Relaxed surfaces of Y7N7Pb (P4/mmm)

Miller indices refer to the conventional cell with roughly a = 3.4 Å, c = 20.0 Å. A slab's termination, or an adsorbate's site, needn't be the most stable one. Unless it was free, the lattice is the bulk crystal's, which may come from another functional.

A (001) slab (7 N, 1 Pb and 7 Y atoms), relaxed in r2SCAN with the first 8 atoms held:
15
Lattice="3.452 0 0 0 3.452 0 0 0 32.5865" pbc="T T F"
N 0 0 12.504
Y 1.726 1.726 12.51
Y 0 0 14.952
N 1.726 1.726 14.952
N 0 0 17.4
Y 1.726 1.726 17.395
Y 0 0 19.84
N 1.726 1.726 19.88
N 0 0 7.705
Y 1.726 1.726 7.66
Y 0 0 10.049
N 1.726 1.726 10.032
N 0 0 22.216
Y 1.726 1.726 22.247
Pb 0 0 24.641

A (110) slab (35 N, 5 Pb and 35 Y atoms), relaxed in r2SCAN:
75
Lattice="4.8818 0 0 0 19.9687 0 0 0 25.0636" pbc="T T F"
Pb 0 9.984 7.5
Y 0 0 7.701
N 2.441 0 7.744
N 0 2.423 7.747
Y 2.441 2.429 7.703
Y 0 4.867 7.708
N 2.441 4.902 7.741
Y 2.441 7.213 7.732
Y 2.441 12.756 7.732
Y 0 15.101 7.708
N 2.441 15.067 7.741
N 0 17.545 7.747
Y 2.441 17.54 7.703
N 0 7.166 7.791
N 0 12.803 7.791
Pb 2.441 9.984 9.973
N 0 0 10.07
Y 2.441 0 10.088
Y 0 2.444 10.091
N 2.441 2.441 10.068
N 0 4.898 10.081
Y 2.441 4.88 10.106
N 2.441 7.244 10.058
Y 0 7.341 10.079
Y 0 12.627 10.079
N 2.441 12.725 10.058
N 0 15.07 10.081
Y 2.441 15.088 10.106
Y 0 17.525 10.091
N 2.441 17.528 10.068
Y 0 0 12.532
N 2.441 0 12.532
N 0 2.436 12.532
Y 2.441 2.438 12.532
Y 0 4.903 12.532
N 2.441 4.93 12.532
N 0 7.239 12.532
Y 2.441 7.328 12.532
Pb 0 9.984 12.532
Y 2.441 12.64 12.532
N 0 12.73 12.532
N 2.441 15.039 12.532
Y 0 15.065 12.532
N 0 17.533 12.532
Y 2.441 17.53 12.532
N 0 0 14.994
Y 2.441 0 14.976
Y 0 2.444 14.973
N 2.441 2.441 14.996
N 0 4.898 14.983
Y 2.441 4.88 14.957
N 2.441 7.244 15.005
Y 0 7.341 14.985
Y 0 12.627 14.985
N 2.441 12.725 15.005
N 0 15.07 14.983
Y 2.441 15.088 14.957
Y 0 17.525 14.973
N 2.441 17.528 14.996
Pb 2.441 9.984 15.091
N 2.441 0 17.32
N 0 2.423 17.317
N 2.441 4.902 17.322
N 0 7.166 17.273
Y 2.441 7.213 17.332
N 0 12.803 17.273
Y 2.441 12.756 17.332
N 2.441 15.067 17.322
N 0 17.545 17.317
Y 0 0 17.363
Y 2.441 2.429 17.361
Y 0 4.867 17.355
Y 0 15.101 17.355
Y 2.441 17.54 17.361
Pb 0 9.984 17.564

A (111) slab (35 N, 5 Pb and 35 Y atoms), relaxed in r2SCAN with the first 26 atoms held:
75
Lattice="4.8818 0 0 2.4409 20.1173 0 0 0 27.0889" pbc="T T F"
Y 2.441 3.964 11.552
N 4.882 4.003 11.557
N 2.441 6.305 11.838
Y 4.882 6.36 11.845
Pb 2.441 9.022 12.17
N 2.441 11.739 12.502
Y 4.882 11.684 12.496
N 4.882 14.041 12.784
Y 2.441 14.081 12.789
N 2.441 16.503 13.085
Y 4.882 16.508 13.085
Y 2.441 18.933 13.382
N 4.882 18.933 13.382
Y 2.441 1.24 13.678
N 4.882 1.245 13.679
N 2.441 3.707 13.98
Y 4.882 3.667 13.975
N 4.882 6.009 14.261
Y 2.441 6.064 14.268
Pb 4.882 8.726 14.593
Y 2.441 11.388 14.919
N 4.882 11.443 14.925
N 2.441 13.745 15.207
Y 4.882 13.784 15.212
Y 2.441 16.212 15.508
N 4.882 16.207 15.508
Y 4.882 12.412 7.79
N 2.441 12.488 7.845
Y 2.441 14.72 8.009
N 4.882 14.712 8.047
Y 4.882 17.124 8.299
N 2.441 17.171 8.351
Y 2.441 19.53 8.589
N 4.882 19.558 8.636
Y 2.441 1.815 8.883
N 4.882 1.84 8.933
Y 4.882 4.229 9.176
N 2.441 4.283 9.222
N 4.882 6.521 9.532
Y 2.441 6.568 9.511
Pb 4.882 9.016 9.573
Y 2.441 11.95 10.032
N 4.882 12.1 10.051
N 2.441 14.414 10.382
Y 4.882 14.4 10.395
N 4.882 16.845 10.647
Y 2.441 16.81 10.663
Y 4.882 19.235 10.958
N 2.441 19.259 10.954
N 2.441 1.555 11.239
Y 4.882 1.539 11.255
N 2.441 18.63 15.831
Y 4.882 18.634 15.8
N 2.441 0.929 16.123
Y 4.882 0.939 16.096
Y 2.441 3.361 16.371
N 4.882 3.378 16.413
N 2.441 5.684 16.709
Y 4.882 5.836 16.654
N 2.441 11.237 17.242
Pb 2.441 8.579 17.281
Y 4.882 11.175 17.269
N 4.882 13.479 17.546
Y 2.441 13.514 17.592
N 2.441 15.942 17.834
Y 4.882 15.934 17.876
N 4.882 18.346 18.135
Y 2.441 18.343 18.175
N 4.882 0.654 18.426
Y 2.441 0.635 18.466
Y 4.882 3.045 18.738
N 2.441 3.088 18.726
Y 2.441 5.38 18.976
N 4.882 5.391 18.966
Pb 4.882 7.638 19.664

A (112) slab (35 N, 5 Pb and 35 Y atoms), relaxed in r2SCAN:
75
Lattice="4.8818 0 0 0 20.5568 0 0 0 28.2525" pbc="T T F"
Y 0 11.877 7.722
N 2.441 11.935 7.832
N 0 14.077 8.324
Y 2.441 14.131 8.289
Y 0 16.483 8.868
N 2.441 16.496 8.917
Pb 0 8.816 9.296
Y 2.441 18.834 9.445
N 0 18.826 9.49
Y 0 0.633 10.028
N 0 11.164 9.981
Y 2.441 11.154 9.962
N 2.441 0.626 10.072
Y 2.441 2.993 10.617
Y 0 13.516 10.619
N 2.441 13.503 10.587
N 0 3.027 10.659
N 2.441 5.222 11.239
Y 0 5.267 11.201
N 0 15.877 11.152
Y 2.441 15.883 11.182
Pb 2.441 7.884 11.533
N 2.441 18.259 11.743
Y 0 18.256 11.762
N 0 0.07 12.324
Y 2.441 0.071 12.35
Y 0 10.504 12.368
N 2.441 10.637 12.388
N 2.441 2.463 12.923
N 0 12.881 12.94
Y 2.441 12.885 12.944
Y 0 2.435 12.953
N 0 4.734 13.467
Y 2.441 4.829 13.534
Y 0 15.284 13.544
N 2.441 15.3 13.546
Pb 0 7.38 14.126
N 0 17.658 14.126
Y 2.441 17.658 14.126
Y 2.441 9.931 14.719
Y 0 20.033 14.709
N 2.441 20.017 14.707
N 0 10.026 14.785
N 0 1.88 15.312
Y 2.441 1.876 15.309
Y 0 12.325 15.3
N 2.441 12.297 15.329
N 2.441 4.123 15.864
Y 0 4.256 15.884
N 0 14.69 15.929
Y 2.441 14.689 15.902
Y 0 17.061 16.49
N 2.441 17.058 16.51
Pb 2.441 6.876 16.72
N 2.441 9.538 17.014
Y 0 9.493 17.051
N 0 19.44 17.1
Y 2.441 19.433 17.071
Y 0 1.244 17.634
N 0 11.734 17.594
Y 2.441 11.767 17.636
N 2.441 1.257 17.666
Y 0 14.127 18.224
N 2.441 14.134 18.18
N 0 3.596 18.271
Y 2.441 3.606 18.291
N 0 16.491 18.762
Y 2.441 16.483 18.808
Pb 0 5.944 18.957
N 2.441 18.821 19.336
Y 0 18.834 19.384
N 0 0.683 19.929
Y 2.441 0.629 19.964
N 2.441 2.825 20.42
Y 0 2.883 20.53

A (113) slab (35 N, 5 Pb and 35 Y atoms), relaxed in r2SCAN with the first 36 atoms held:
75
Lattice="4.8818 0 0 2.4409 21.269 0 0 0 29.4948" pbc="T T F"
Y 4.882 9.371 12.233
N 2.441 9.422 12.252
N 2.441 17.067 12.456
Y 4.882 17.067 12.456
N 4.882 3.443 12.659
Y 2.441 3.494 12.678
Y 2.441 11.637 13.064
N 4.882 11.6 13.051
Y 2.441 19.36 13.297
N 4.882 19.365 13.299
Pb 4.882 6.012 13.602
N 2.441 13.928 13.905
Y 4.882 13.934 13.906
Y 2.441 0.387 14.139
N 4.882 0.425 14.152
Y 2.441 8.531 14.525
N 4.882 8.582 14.544
Y 2.441 16.227 14.747
N 4.882 16.227 14.747
N 2.441 2.602 14.951
Y 4.882 2.654 14.97
N 2.441 10.76 15.343
Y 4.882 10.797 15.356
N 2.441 18.525 15.59
Y 4.882 18.52 15.588
Pb 2.441 5.172 15.893
Y 2.441 13.093 16.198
N 4.882 13.088 16.196
Y 2.441 20.816 16.43
N 4.882 20.853 16.444
N 2.441 7.742 16.836
Y 4.882 7.69 16.817
N 2.441 15.386 17.039
Y 4.882 15.386 17.039
N 4.882 1.762 17.243
Y 2.441 1.813 17.261
Y 4.882 11.196 7.817
N 2.441 11.225 7.869
Y 2.441 13.379 8.547
N 4.882 13.354 8.583
Y 4.882 15.641 9.386
N 2.441 15.66 9.441
Y 2.441 10.248 9.884
N 4.882 10.366 9.927
Y 2.441 17.912 10.219
N 4.882 17.925 10.27
N 2.441 12.508 10.793
Y 4.882 12.508 10.81
N 2.441 20.191 11.115
Y 4.882 20.192 11.06
Pb 2.441 7.154 11.349
Y 2.441 14.787 11.619
N 4.882 14.819 11.603
Y 4.882 1.242 11.877
N 2.441 1.266 11.939
Y 2.441 9.938 17.612
N 4.882 9.924 17.56
N 4.882 17.647 17.906
Y 2.441 17.653 17.871
Pb 4.882 3.983 18.328
N 2.441 12.269 18.388
Y 4.882 12.252 18.429
N 2.441 19.937 18.724
Y 4.882 19.924 18.697
N 4.882 14.537 19.229
Y 2.441 14.524 19.272
N 2.441 0.835 19.614
Y 4.882 0.877 19.648
N 2.441 16.781 20.058
Y 4.882 16.783 20.108
Pb 2.441 3.111 20.397
N 4.882 19.087 20.927
Y 2.441 19.027 20.955
N 2.441 21.16 21.664
Y 4.882 21.191 21.774
